Relaxed structures from a DFT study of AlCl2I adsorbed on Al-terminated Al3Ta(110)

They can include metastable forms and reference structures, such as a clean host or a free molecule. Learned potentials proposed many of the starting structures, and made any amorphous part.

A slab (Al67Cl2ITa18), relaxed in rev-vdW-DF2 with the first 48 atoms held:
88
Lattice="10.8783 0 0 -2.7196 12.8247 0 0 0 25" pbc="T T F"
Al 1.36 2.138 6
Al 4.079 2.138 6
Al 6.799 2.138 6
Al 9.518 2.138 6
Al -1.36 6.412 6
Al 1.36 6.412 6
Al 4.079 6.412 6
Al 6.799 6.412 6
Al -1.36 10.687 6
Al 1.36 10.687 6
Al 4.079 10.687 6
Al 6.799 10.687 6
Al 0 0 7.36
Ta 2.72 0 7.36
Al 5.439 0 7.36
Ta 8.159 0 7.36
Ta 0 4.275 7.36
Al 2.72 4.275 7.36
Ta 5.439 4.275 7.36
Al 8.159 4.275 7.36
Al 0 8.55 7.36
Ta 2.72 8.55 7.36
Al 5.439 8.55 7.36
Ta 8.159 8.55 7.36
Al 1.36 2.138 8.72
Al 4.079 2.138 8.72
Al 6.799 2.138 8.72
Al 9.518 2.138 8.72
Al -1.36 6.412 8.72
Al 1.36 6.412 8.72
Al 4.079 6.412 8.72
Al 6.799 6.412 8.72
Al -1.36 10.687 8.72
Al 1.36 10.687 8.72
Al 4.079 10.687 8.72
Al 6.799 10.687 8.72
Ta 0 0 10.079
Al 2.72 0 10.079
Ta 5.439 0 10.079
Al 8.159 0 10.079
Al 0 4.275 10.079
Ta 2.72 4.275 10.079
Al 5.439 4.275 10.079
Ta 8.159 4.275 10.079
Ta 0 8.55 10.079
Al 2.72 8.55 10.079
Ta 5.439 8.55 10.079
Al 8.159 8.55 10.079
Al 1.361 2.136 11.411
Al 4.075 2.133 11.418
Al 6.8 2.134 11.417
Al 9.519 2.138 11.394
Al -1.359 6.41 11.416
Al 1.359 6.408 11.418
Al 4.079 6.416 11.393
Al 6.799 6.417 11.397
Al -1.358 10.684 11.421
Al 1.359 10.684 11.415
Al 4.08 10.689 11.412
Al 6.798 10.688 11.416
Ta 8.157 -0.001 12.784
Ta -0.001 4.269 12.831
Ta 5.437 4.277 12.777
Ta 2.725 8.54 12.784
Ta 8.155 8.536 12.793
Ta 0.005 12.823 12.784
Al 2.728 4.281 12.987
Al 8.143 4.292 12.968
Al 5.441 8.572 12.988
Al -2.717 12.821 13.008
Al 2.721 12.821 13.008
Al -0.001 8.528 13.056
Al 9.479 2.11 14.024
Al 4.109 6.428 14.011
Al 6.768 6.424 14.017
Al 1.392 2.092 14.085
Al 4.093 2.132 14.055
Al 6.787 2.138 14.059
Al 1.416 6.443 14.112
Al 9.463 6.423 14.11
Al -1.36 10.684 14.064
Al 1.358 10.682 14.053
Al 4.077 10.681 14.05
Al 6.804 10.684 14.06
Al 0.029 4.372 15.511
Cl 1.648 5.73 16.45
Cl 9.224 5.575 16.479
I 0.306 2.13 16.936

A slab (Al67Cl2ITa18), relaxed in rev-vdW-DF2 with the first 48 atoms held:
88
Lattice="10.8783 0 0 -2.7196 12.8247 0 0 0 25" pbc="T T F"
Al 1.36 2.138 6
Al 4.079 2.138 6
Al 6.799 2.138 6
Al 9.518 2.138 6
Al -1.36 6.412 6
Al 1.36 6.412 6
Al 4.079 6.412 6
Al 6.799 6.412 6
Al -1.36 10.687 6
Al 1.36 10.687 6
Al 4.079 10.687 6
Al 6.799 10.687 6
Al 0 0 7.36
Ta 2.72 0 7.36
Al 5.439 0 7.36
Ta 8.159 0 7.36
Ta 0 4.275 7.36
Al 2.72 4.275 7.36
Ta 5.439 4.275 7.36
Al 8.159 4.275 7.36
Al 0 8.55 7.36
Ta 2.72 8.55 7.36
Al 5.439 8.55 7.36
Ta 8.159 8.55 7.36
Al 1.36 2.138 8.72
Al 4.079 2.138 8.72
Al 6.799 2.138 8.72
Al 9.518 2.138 8.72
Al -1.36 6.412 8.72
Al 1.36 6.412 8.72
Al 4.079 6.412 8.72
Al 6.799 6.412 8.72
Al -1.36 10.687 8.72
Al 1.36 10.687 8.72
Al 4.079 10.687 8.72
Al 6.799 10.687 8.72
Ta 0 0 10.079
Al 2.72 0 10.079
Ta 5.439 0 10.079
Al 8.159 0 10.079
Al 0 4.275 10.079
Ta 2.72 4.275 10.079
Al 5.439 4.275 10.079
Ta 8.159 4.275 10.079
Ta 0 8.55 10.079
Al 2.72 8.55 10.079
Ta 5.439 8.55 10.079
Al 8.159 8.55 10.079
Al 1.359 2.137 11.413
Al 4.077 2.139 11.412
Al 6.797 2.14 11.416
Al 9.518 2.134 11.419
Al 1.361 6.409 11.412
Al 4.082 6.409 11.403
Al 6.798 6.414 11.431
Al 9.517 6.414 11.387
Al -1.362 10.685 11.388
Al 1.362 10.691 11.41
Al 4.083 10.691 11.404
Al 6.798 10.685 11.43
Ta 2.718 -0.001 12.789
Ta -0.002 4.277 12.79
Ta 5.429 4.283 12.786
Ta 8.17 8.55 12.84
Ta 2.728 8.55 12.774
Ta 5.431 12.815 12.788
Al 5.432 0.01 13.002
Al 2.711 4.268 13
Al 8.152 4.282 13.03
Al 0.027 8.55 12.955
Al 5.443 8.549 13.008
Al 8.151 12.815 13.027
Al -1.311 6.404 13.996
Al 4.051 6.4 14.025
Al -1.309 10.697 13.996
Al 4.049 10.698 14.026
Al 1.355 2.134 14.055
Al 4.082 2.147 14.052
Al 6.798 2.138 14.057
Al 9.511 2.131 14.061
Al 1.371 6.421 14.056
Al 6.756 6.366 14.148
Al 1.371 10.679 14.055
Al 6.758 10.731 14.147
Al 8.14 8.549 15.563
Cl 6.895 6.805 16.499
Cl 6.899 10.297 16.498
I -0.64 8.547 17.078

A slab (Al67Cl2ITa18), relaxed in rev-vdW-DF2 with the first 48 atoms held:
88
Lattice="10.8783 0 0 -2.7196 12.8247 0 0 0 25" pbc="T T F"
Al 1.36 2.138 6
Al 4.079 2.138 6
Al 6.799 2.138 6
Al 9.518 2.138 6
Al -1.36 6.412 6
Al 1.36 6.412 6
Al 4.079 6.412 6
Al 6.799 6.412 6
Al -1.36 10.687 6
Al 1.36 10.687 6
Al 4.079 10.687 6
Al 6.799 10.687 6
Al 0 0 7.36
Ta 2.72 0 7.36
Al 5.439 0 7.36
Ta 8.159 0 7.36
Ta 0 4.275 7.36
Al 2.72 4.275 7.36
Ta 5.439 4.275 7.36
Al 8.159 4.275 7.36
Al 0 8.55 7.36
Ta 2.72 8.55 7.36
Al 5.439 8.55 7.36
Ta 8.159 8.55 7.36
Al 1.36 2.138 8.72
Al 4.079 2.138 8.72
Al 6.799 2.138 8.72
Al 9.518 2.138 8.72
Al -1.36 6.412 8.72
Al 1.36 6.412 8.72
Al 4.079 6.412 8.72
Al 6.799 6.412 8.72
Al -1.36 10.687 8.72
Al 1.36 10.687 8.72
Al 4.079 10.687 8.72
Al 6.799 10.687 8.72
Ta 0 0 10.079
Al 2.72 0 10.079
Ta 5.439 0 10.079
Al 8.159 0 10.079
Al 0 4.275 10.079
Ta 2.72 4.275 10.079
Al 5.439 4.275 10.079
Ta 8.159 4.275 10.079
Ta 0 8.55 10.079
Al 2.72 8.55 10.079
Ta 5.439 8.55 10.079
Al 8.159 8.55 10.079
Al 1.357 2.141 11.403
Al 4.078 2.14 11.412
Al 6.8 2.136 11.386
Al 9.519 2.136 11.43
Al -1.358 6.41 11.416
Al 1.362 6.411 11.412
Al 4.08 6.413 11.413
Al 6.799 6.416 11.42
Al -1.364 10.684 11.404
Al 1.357 10.683 11.409
Al 4.081 10.689 11.388
Al 6.799 10.69 11.429
Ta 2.71 0 12.774
Ta 8.146 0.001 12.839
Ta 0.009 4.267 12.786
Ta 5.441 4.273 12.79
Ta 2.721 8.551 12.789
Ta 8.167 8.56 12.788
Al 5.41 -0.001 12.955
Al 10.874 0.001 13.007
Al 2.727 4.282 13
Al 8.165 4.269 13.029
Al 0.007 8.54 13.002
Al 5.447 8.56 13.028
Al 6.749 2.146 13.994
Al 1.387 2.151 14.026
Al -1.33 10.677 14.026
Al 4.029 10.679 13.998
Al 4.067 2.13 14.055
Al 9.561 2.182 14.146
Al -1.36 6.413 14.056
Al 1.357 6.404 14.051
Al 4.083 6.416 14.055
Al 6.806 6.419 14.061
Al 6.84 10.647 14.145
Al 1.348 10.695 14.054
Al 8.168 0.002 15.563
Cl 9.395 1.76 16.497
Cl 6.701 11.088 16.496
I 3.344 12.798 17.071

A slab (Al67Cl2ITa18), relaxed in rev-vdW-DF2 with the first 48 atoms held:
88
Lattice="10.8783 0 0 -2.7196 12.8247 0 0 0 25" pbc="T T F"
Al 1.36 2.138 6
Al 4.079 2.138 6
Al 6.799 2.138 6
Al 9.518 2.138 6
Al -1.36 6.412 6
Al 1.36 6.412 6
Al 4.079 6.412 6
Al 6.799 6.412 6
Al -1.36 10.687 6
Al 1.36 10.687 6
Al 4.079 10.687 6
Al 6.799 10.687 6
Al 0 0 7.36
Ta 2.72 0 7.36
Al 5.439 0 7.36
Ta 8.159 0 7.36
Ta 0 4.275 7.36
Al 2.72 4.275 7.36
Ta 5.439 4.275 7.36
Al 8.159 4.275 7.36
Al 0 8.55 7.36
Ta 2.72 8.55 7.36
Al 5.439 8.55 7.36
Ta 8.159 8.55 7.36
Al 1.36 2.138 8.72
Al 4.079 2.138 8.72
Al 6.799 2.138 8.72
Al 9.518 2.138 8.72
Al -1.36 6.412 8.72
Al 1.36 6.412 8.72
Al 4.079 6.412 8.72
Al 6.799 6.412 8.72
Al -1.36 10.687 8.72
Al 1.36 10.687 8.72
Al 4.079 10.687 8.72
Al 6.799 10.687 8.72
Ta 0 0 10.079
Al 2.72 0 10.079
Ta 5.439 0 10.079
Al 8.159 0 10.079
Al 0 4.275 10.079
Ta 2.72 4.275 10.079
Al 5.439 4.275 10.079
Ta 8.159 4.275 10.079
Ta 0 8.55 10.079
Al 2.72 8.55 10.079
Ta 5.439 8.55 10.079
Al 8.159 8.55 10.079
Al 1.36 2.143 11.395
Al 4.08 2.141 11.394
Al 6.799 2.133 11.418
Al 9.517 2.135 11.417
Al 1.359 6.415 11.412
Al 4.077 6.414 11.415
Al 6.801 6.408 11.421
Al 9.518 6.409 11.415
Al -1.363 10.685 11.419
Al 1.362 10.683 11.417
Al 4.078 10.686 11.411
Al 6.799 10.688 11.394
Ta 2.721 0.002 12.777
Ta 0.004 4.265 12.789
Ta 5.433 4.261 12.787
Ta 2.713 8.549 12.782
Ta 8.159 8.547 12.787
Ta 5.44 12.82 12.831
Al 0.015 0.018 12.969
Al 5.43 0.006 12.985
Al 2.719 4.297 12.988
Al -0.003 8.546 13.008
Al 5.437 8.545 13.008
Al 8.158 4.253 13.054
Al 1.387 2.151 14.015
Al 4.047 2.151 14.011
Al 6.835 10.661 14.024
Al 6.744 2.167 14.113
Al 9.576 2.151 14.112
Al 1.359 6.411 14.05
Al 4.082 6.409 14.059
Al 6.795 6.405 14.062
Al 9.516 6.404 14.054
Al 4.046 10.642 14.084
Al -1.348 10.688 14.06
Al 1.346 10.681 14.056
Al 8.129 0.098 15.512
Cl 9.812 1.31 16.476
Cl 6.506 1.451 16.452
I 5.155 10.678 16.933
